Relaxed surfaces of NiMoO4 (Cmcm)

Miller indices refer to the conventional cell with roughly a = 5.7 Å, b = 8.5 Å, c = 6.2 Å. A slab's termination, or an adsorbate's site, needn't be the most stable one. Unless it was free, the lattice is the bulk crystal's, which may come from another functional.

A (011) slab (10 Mo, 10 Ni and 40 O atoms), relaxed in r2SCAN+rVV10+U:
60
Lattice="5.6882 0 0 0 10.4997 0 0 0 26.9665" pbc="T T F"
O 0 1.465 7.119
O 0 6.699 7.398
O 1.423 9.3 7.454
O 4.265 9.3 7.454
Mo 0 8.406 7.98
Ni 2.844 10.159 8.496
Ni 0 5.248 8.601
Mo 0 1.673 8.789
O 0 3.415 9.121
O 1.508 0.902 9.481
O 4.18 0.902 9.481
O 0 8.376 9.733
O 2.844 8.664 9.819
O 2.844 3.375 9.872
O 1.375 5.864 9.893
O 4.313 5.864 9.893
Mo 2.844 4.993 10.487
Ni 2.844 1.634 10.89
Ni 0 6.904 11.058
Mo 2.844 8.767 11.544
O 2.844 10.444 11.991
O 2.844 4.985 12.219
O 1.385 7.914 12.195
O 4.304 7.914 12.195
O 1.475 2.41 12.276
O 4.213 2.41 12.276
O 0 5.329 12.341
O 0 10.4 12.355
Mo 0 1.551 12.887
Ni 2.844 3.442 13.483
Ni 0 8.692 13.483
Mo 0 5.333 14.079
O 0 1.554 14.626
O 0 6.984 14.611
O 2.844 1.899 14.747
O 1.475 4.474 14.69
O 4.213 4.474 14.69
O 1.385 9.469 14.771
O 4.304 9.469 14.771
O 2.844 6.94 14.975
Mo 2.844 8.616 15.422
Ni 0 10.48 15.909
Ni 2.844 5.249 16.076
Mo 2.844 1.89 16.479
O 1.375 1.02 17.073
O 4.313 1.02 17.073
O 2.844 3.508 17.094
O 2.844 8.719 17.148
O 0 9.008 17.234
O 1.508 5.982 17.485
O 4.18 5.982 17.485
O 0 3.469 17.846
Mo 0 5.21 18.178
Ni 0 1.636 18.366
Ni 2.844 7.224 18.47
Mo 0 8.977 18.987
O 1.423 8.084 19.512
O 4.265 8.084 19.512
O 0 0.185 19.568
O 0 5.419 19.847

A (112) slab (8 Mo, 8 Ni and 32 O atoms), relaxed in r2SCAN+rVV10+U:
48
Lattice="5.1145 0 0 -1.2118 11.2858 0 0 0 26.0408" pbc="T T F"
O 3.89 10.825 7.098
O 3.535 3.408 8.529
O 2.906 0.574 8.567
Mo 3.344 11.228 8.649
O -0.562 6.156 8.694
Ni 2.046 2.234 9.192
Ni 3.865 7.828 9.331
O 0.398 1.236 9.375
Mo 4.459 4.552 9.477
O 3.4 9.678 9.708
O 1.027 3.958 9.824
O 2.126 7.084 9.811
O 3.614 4.786 10.984
O 2.588 2.1 11.14
O -0.33 7.879 11.1
O 0.479 10.605 11.232
Mo 1.376 7.334 11.369
Ni 1.936 3.946 11.706
Ni 3.899 9.637 11.708
Mo 2.531 0.566 12.098
O 2.238 8.569 12.22
O 1.34 5.821 12.341
O 4.231 0.041 12.442
O 0.262 3.101 12.457
O 1.689 0.859 13.584
O 2.835 3.919 13.599
O -0.6 9.426 13.699
O 3.616 6.678 13.821
Mo 4.535 3.395 13.943
Ni 0.016 0.014 14.335
Ni 1.955 5.609 14.333
Mo -0.637 7.913 14.671
O 0.26 4.642 14.809
O 4.478 1.861 14.9
O 1.069 7.368 14.94
O 2.24 10.46 15.057
O 0.925 0.003 16.217
O 3.728 8.162 16.229
O 2.454 5.569 16.333
Mo 1.396 10.694 16.563
O 1.554 2.724 16.666
Ni 1.989 7.419 16.71
Ni -0.094 1.727 16.849
O 1.302 9.091 17.347
Mo 2.51 4.019 17.391
O 3.531 0.553 17.512
O 4.16 3.387 17.474
O 1.965 4.422 18.943

A (001) slab (8 Mo, 8 Ni and 32 O atoms), relaxed in r2SCAN+rVV10+U:
48
Lattice="5.6882 0 0 0 8.5016 0 0 0 26.9036" pbc="T T F"
O 2.844 2.096 7.234
O 0 6.34 7.213
Ni 0 8.135 7.571
Mo 2.844 1.25 8.699
O 1.35 0.183 8.774
O 4.338 0.183 8.774
Mo 0 5.391 8.786
O 1.411 4.369 8.931
O 4.277 4.369 8.931
O 2.844 2.276 10.095
O 0 6.536 10.107
Ni 2.844 4.26 10.328
Ni 0 0.003 10.407
O 0 1.996 10.503
O 2.844 6.291 10.487
Mo 0 3.033 11.9
O 1.474 4.08 11.906
O 4.214 4.08 11.906
Mo 2.844 7.28 11.909
O 1.372 8.339 11.917
O 4.316 8.339 11.917
O 0 2.03 13.316
O 2.844 6.256 13.309
Ni 2.844 4.238 13.437
Ni 0 0.013 13.467
O 2.844 2.22 13.588
O 0 6.497 13.595
O 1.37 0.171 14.998
O 4.319 0.171 14.998
Mo 2.844 1.218 15.004
O 1.472 4.413 14.987
O 4.216 4.413 14.987
Mo 0 5.472 14.995
O 2.844 2.255 16.401
O 0 6.461 16.417
Ni 2.844 4.248 16.497
Ni 0 8.492 16.575
O 0 1.974 16.809
O 2.844 6.217 16.796
O 1.433 8.384 17.973
O 4.255 8.384 17.973
O 1.494 4.068 18.129
O 4.194 4.068 18.129
Mo 2.844 7.361 18.118
Mo 0 3.001 18.205
Ni 2.844 4.617 19.333
O 0 2.155 19.67
O 2.844 6.413 19.691

A (112) slab (12 Mo, 12 Ni and 48 O atoms), relaxed in r2SCAN+rVV10+U with the first 24 atoms held:
72
Lattice="5.1145 0 0 -1.2118 11.2858 0 0 0 31.2032" pbc="T T F"
O 1.678 0.869 13.588
O 2.85 3.921 13.595
O -0.582 9.412 13.693
O 3.629 6.655 13.808
Mo 4.547 3.39 13.94
Ni 0 0 14.311
Ni 1.951 5.643 14.311
Mo -0.645 7.896 14.682
O 0.274 4.631 14.814
O 4.485 1.873 14.929
O 1.053 7.365 15.027
O 2.225 10.417 15.034
O 3.629 8.194 16.17
O -0.313 11.245 16.176
O 2.581 5.452 16.274
O 1.678 2.694 16.389
Mo 1.384 10.715 16.522
Ni 0 1.682 16.892
Ni 1.951 7.325 16.892
Mo 2.519 3.935 17.263
O 3.437 0.67 17.395
O 1.322 9.198 17.51
O 4.216 3.404 17.608
O 0.274 6.456 17.615
O 3.889 10.822 7.1
O 3.537 3.408 8.529
O 2.906 0.575 8.566
O -0.562 6.157 8.691
Mo 3.344 11.228 8.651
Ni 2.046 2.234 9.191
Ni 3.863 7.83 9.327
O 0.398 1.237 9.375
Mo 4.461 4.554 9.476
O 3.396 9.679 9.711
O 1.029 3.96 9.823
O 2.126 7.086 9.812
O 3.616 4.788 10.982
O 2.588 2.1 11.14
O -0.33 7.882 11.092
O 0.473 10.611 11.233
Mo 1.374 7.339 11.368
Ni 1.941 3.95 11.707
Ni 3.9 9.631 11.715
Mo 2.522 0.571 12.101
O 2.234 8.571 12.222
O 1.332 5.825 12.341
O 4.221 0.042 12.444
O 0.272 3.093 12.453
O 1.679 4.232 18.75
O 2.844 7.283 18.759
O 0.619 1.5 18.862
O 3.62 10.04 18.982
Mo -0.571 6.754 19.102
Ni 0.01 3.375 19.497
Ni 1.954 8.98 19.488
Mo -0.634 11.272 19.835
O 0.267 8 19.97
O 4.478 5.225 20.063
O 1.07 10.729 20.111
O 3.449 2.537 20.221
O 4.94 0.239 21.391
O 0.923 3.365 21.38
O 2.458 8.932 21.493
Mo 2.605 2.771 21.727
O 1.553 6.088 21.828
Ni 1.991 10.78 21.876
Ni -0.095 5.091 22.013
O 2.514 1.168 22.512
O 4.16 6.75 22.637
Mo 2.51 7.383 22.552
O 3.529 3.917 22.674
O 1.965 7.789 24.103

A (011) slab (16 Mo, 16 Ni and 64 O atoms), relaxed in r2SCAN+rVV10+U with the first 34 atoms held:
96
Lattice="5.6882 0 0 0 10.4997 0 0 0 34.4502" pbc="T T F"
Mo 0 5.334 14.014
O 1.47 4.477 14.635
O 4.218 4.477 14.635
O 0 6.981 14.562
O 0 1.557 14.687
O 2.844 1.884 14.774
O 1.374 9.464 14.826
O 4.314 9.464 14.826
O 2.844 6.961 14.899
Mo 2.844 8.607 15.447
Ni 0 0 15.978
Ni 2.844 5.25 15.978
Mo 2.844 1.892 16.509
O 1.374 1.035 17.13
O 4.314 1.035 17.13
O 2.844 3.539 17.056
O 2.844 8.615 17.182
O 1.47 6.023 17.32
O 4.218 6.023 17.32
O 0 8.942 17.268
O 0 3.519 17.394
Mo 0 5.166 17.941
Ni 0 1.808 18.472
Ni 2.844 7.058 18.472
Mo 0 8.95 19.003
O 0 0.097 19.551
O 1.47 8.093 19.625
O 4.218 8.093 19.625
O 0 5.173 19.676
O 1.374 2.581 19.815
O 4.314 2.581 19.815
O 2.844 5.5 19.763
O 2.844 0.077 19.889
Mo 2.844 1.724 20.436
O 0 1.489 7.138
O 0 6.724 7.399
O 1.424 9.327 7.455
O 4.264 9.327 7.455
Mo 0 8.433 7.978
Ni 2.844 10.182 8.503
Ni 0 5.268 8.598
Mo 0 1.696 8.807
O 0 3.438 9.136
O 1.508 0.92 9.496
O 4.18 0.92 9.496
O 0 8.407 9.731
O 2.844 8.688 9.823
O 2.844 3.384 9.878
O 1.38 5.885 9.883
O 4.308 5.885 9.883
Mo 2.844 5.007 10.48
Ni 2.844 1.645 10.906
Ni 0 6.93 11.042
Mo 2.844 8.781 11.549
O 2.844 10.455 12.008
O 2.844 4.987 12.212
O 1.381 7.931 12.195
O 4.307 7.931 12.195
O 1.469 2.404 12.306
O 4.219 2.404 12.306
O 0 5.327 12.277
O 0 10.407 12.404
Mo 0 1.555 12.945
Ni 2.844 3.423 13.479
Ni 0 8.703 13.501
Ni 2.844 8.854 20.949
Ni 0 3.635 20.971
Mo 2.844 5.503 21.505
O 2.844 7.15 22.046
O 1.375 4.654 22.144
O 4.314 4.654 22.144
O 2.844 1.731 22.173
O 0 2.071 22.239
O 1.463 9.627 22.256
O 4.225 9.627 22.256
O 0 7.103 22.442
Mo 0 8.776 22.901
Ni 2.844 0.128 23.409
Ni 0 5.413 23.545
Mo 0 2.051 23.97
O 1.464 1.173 24.567
O 4.224 1.173 24.567
O 0 3.674 24.572
O 0 8.87 24.627
O 2.844 9.151 24.719
O 1.336 6.138 24.954
O 4.352 6.138 24.954
O 2.844 3.62 25.315
Mo 2.844 5.362 25.643
Ni 2.844 1.79 25.853
Ni 0 7.375 25.948
Mo 2.844 9.125 26.472
O 1.42 8.231 26.995
O 4.268 8.231 26.995
O 2.844 0.334 27.051
O 2.844 5.569 27.312
